Relaxed structures: Fm-3m ScS(100) on Fd-3m Bi2Sn2O7(110)

6 cells of ScS(100) on 1 of Bi2Sn2O7(110), with [011] along [1-10]; the film is strained by +1.9% and −3.9% in the plane and +0.5% along its normal. The learned potential PET-MAD placed the film on the substrate, for up to three pairs of terminations. DFT then relaxed up to 6 Å on each side of the interface, with the rest of the substrate held and the rest of the film rigid, and the same atoms of each slab alone.

The interface (20 Bi, 70 O, 30 S, 30 Sc and 20 Sn atoms), relaxed in r2SCAN+rVV10:
170
Lattice="7.5026 0 0 0 10.6103 0 0 0 46.08" pbc="T T F"
O 1.162 7.92 6.974
O 5.667 8.4 7.044
Bi 3.982 9.717 7.36
Sn 7.355 9.354 7.527
O 1.327 0.117 7.724
O 5.915 0.245 7.788
Bi 1.624 6.994 8.798
O 3.705 0.93 8.919
O 3.426 8.52 9.033
Sn 1.729 1.243 9.328
O 7.471 2.264 9.348
O 4.085 4.672 9.25
Sn 5.66 1.369 9.439
O 7.377 5.555 9.394
O 0.13 8.498 9.36
Bi 5.396 6.329 9.473
O 2.171 2.694 10.725
O 5.955 10.568 10.834
O 1.603 10.588 10.897
O 5.252 2.572 10.972
Sn 3.759 3.959 11.133
Bi 0.252 4.082 11.063
Sn 7.491 9.263 11.244
Bi 3.635 9.12 11.265
O 5.225 5.378 11.513
O 2.199 5.226 11.578
O 1.601 8.015 11.586
O 5.96 7.955 11.553
O 3.751 0 13.072
Bi 1.876 1.326 13.072
Bi 5.627 1.326 13.072
O 0 2.653 13.072
O 3.751 3.116 13.072
O 0 5.769 13.072
Sn 1.876 6.631 13.072
Sn 5.627 6.631 13.072
O 3.751 7.494 13.072
O 0 10.147 13.072
O 2.203 5.305 14.62
O 5.299 5.305 14.62
O 1.548 7.958 14.62
O 5.955 7.958 14.62
Bi 0 3.979 14.948
Sn 3.751 3.979 14.948
Sn 0 9.284 14.948
Bi 3.751 9.284 14.948
O 1.548 0 15.276
O 5.955 0 15.276
O 2.203 2.653 15.276
O 5.299 2.653 15.276
O 3.751 0.463 16.824
Sn 1.876 1.326 16.824
Sn 5.627 1.326 16.824
O 0 2.189 16.824
O 3.751 4.842 16.824
O 0 5.305 16.824
Bi 1.876 6.631 16.824
Bi 5.627 6.631 16.824
O 3.751 7.958 16.824
O 0 8.421 16.824
O 1.548 0 18.372
O 5.955 0 18.372
O 2.203 2.653 18.372
O 5.299 2.653 18.372
Bi 0 3.979 18.699
Sn 3.751 3.979 18.699
Sn 0 9.284 18.699
Bi 3.751 9.284 18.699
O 2.203 5.305 19.027
O 5.299 5.305 19.027
O 1.548 7.958 19.027
O 5.955 7.958 19.027
Bi 5.763 1.192 20.394
O 3.73 0.057 20.475
O 7.5 5.782 20.468
Sn 1.843 6.608 20.539
O 7.485 2.61 20.577
Sn 5.662 6.633 20.554
O 3.751 7.465 20.588
O 7.307 10.119 20.558
O 3.715 3.261 20.693
Bi 2.013 1.573 20.817
O 1.55 7.991 22.07
O 2.205 5.426 22.186
O 5.294 5.358 22.163
O 6.115 7.872 22.155
Bi 3.443 9.285 22.28
Sn 0.016 9.373 22.439
Sn 3.726 4.088 22.592
O 1.674 10.577 22.598
O 5.981 0.059 22.835
Bi 7.317 3.766 22.79
O 2.235 2.742 22.98
O 5.256 2.874 23.264
Bi 5.629 6.642 24.071
Bi 1.919 6.484 24.165
O 7.334 5.321 24.31
O 3.487 8.145 24.262
O 0.066 8.655 24.323
Sn 5.701 1.238 24.396
O 7.5 2.131 24.419
O 3.718 5.192 24.369
O 3.757 0.724 24.639
Sn 2.045 2.152 25.049
Bi 3.531 9.49 25.915
O 6.082 0.255 26.235
Sn 0.043 9.301 26.164
O 1.59 0.131 26.366
O 1.689 8.061 26.596
O 5.95 8.059 26.564
Sc 5.72 0.682 28.336
S 3.806 2.346 28.41
S 3.794 5.866 28.422
Sc 5.681 7.604 28.427
Sc 1.869 0.662 28.482
S 0.039 2.408 28.47
S 0.042 5.839 28.521
Sc 1.9 7.597 28.518
Sc 1.942 4.08 28.711
S 3.806 9.446 28.741
Sc 5.652 4.098 28.751
S 0.021 9.456 28.775
S 5.665 0.607 31.141
Sc 3.784 2.375 31.134
S 1.909 0.608 31.172
Sc 0.043 2.389 31.154
S 1.917 4.128 31.223
S 5.658 4.13 31.238
Sc 0.043 5.877 31.188
Sc 3.779 5.886 31.163
S 1.91 7.66 31.192
S 5.663 7.659 31.176
Sc 0.042 9.441 31.323
Sc 3.778 9.441 31.284
Sc 1.909 0.602 33.815
Sc 5.66 0.602 33.815
S 0.033 2.37 33.815
S 3.785 2.37 33.815
Sc 1.909 4.138 33.815
Sc 5.66 4.138 33.815
S 0.033 5.907 33.815
S 3.785 5.907 33.815
Sc 1.909 7.675 33.815
Sc 5.66 7.675 33.815
S 0.033 9.444 33.815
S 3.785 9.444 33.815
S 1.909 0.598 36.361
S 5.66 0.598 36.361
Sc 0.035 2.366 36.45
Sc 3.787 2.366 36.45
S 1.909 4.134 36.361
S 5.66 4.134 36.361
Sc 0.035 5.903 36.45
Sc 3.787 5.903 36.45
S 1.909 7.671 36.361
S 5.66 7.671 36.361
Sc 0.035 9.44 36.45
Sc 3.787 9.44 36.45
Sc 1.91 0.596 38.827
Sc 5.661 0.596 38.827
Sc 1.91 4.133 38.827
Sc 5.661 4.133 38.827
Sc 1.91 7.67 38.827
Sc 5.661 7.67 38.827
S 0.034 2.365 39.144
S 3.785 2.365 39.144
S 0.034 5.902 39.144
S 3.785 5.902 39.144
S 0.034 9.438 39.144
S 3.785 9.438 39.144

The strained slab of Fm-3m ScS(100) alone (30 S and 30 Sc atoms), relaxed in r2SCAN+rVV10:
60
Lattice="7.5026 0 0 0 10.6103 0 0 0 24" pbc="T T F"
S 3.735 2.541 6.633
S 7.486 2.541 6.633
S 3.735 6.077 6.633
S 7.486 6.077 6.633
S 3.735 9.614 6.633
S 7.486 9.614 6.633
Sc 1.859 0.772 6.994
Sc 5.61 0.772 6.995
Sc 1.859 4.309 6.994
Sc 5.61 4.309 6.994
Sc 1.859 7.846 6.994
Sc 5.61 7.846 6.994
Sc 3.735 2.541 9.337
Sc 7.486 2.541 9.337
Sc 3.735 6.078 9.337
Sc 7.486 6.078 9.337
Sc 3.735 9.615 9.337
Sc 7.486 9.614 9.337
S 1.859 0.773 9.459
S 5.611 0.773 9.459
S 1.859 4.31 9.459
S 5.611 4.31 9.459
S 1.859 7.846 9.459
S 5.611 7.846 9.459
Sc 1.859 0.775 12.005
Sc 5.61 0.775 12.005
S 3.735 2.544 12.005
S 7.486 2.544 12.005
Sc 1.859 4.312 12.005
Sc 5.61 4.312 12.005
S 3.735 6.081 12.005
S 7.486 6.081 12.005
Sc 1.859 7.849 12.005
Sc 5.61 7.849 12.005
S 3.735 9.617 12.005
S 7.486 9.617 12.005
S 1.859 0.771 14.551
S 5.61 0.771 14.551
Sc 3.737 2.54 14.64
Sc 7.488 2.54 14.64
S 1.859 4.308 14.551
S 5.61 4.308 14.551
Sc 3.737 6.077 14.64
Sc 7.488 6.077 14.64
S 1.859 7.845 14.551
S 5.61 7.845 14.551
Sc 3.737 9.614 14.64
Sc 7.488 9.614 14.64
Sc 1.86 0.77 17.017
Sc 5.611 0.77 17.017
Sc 1.86 4.307 17.017
Sc 5.611 4.307 17.017
Sc 1.86 7.843 17.017
Sc 5.611 7.843 17.017
S 3.736 2.539 17.334
S 7.487 2.539 17.334
S 3.736 6.076 17.334
S 7.487 6.076 17.334
S 3.736 9.612 17.334
S 7.487 9.612 17.334
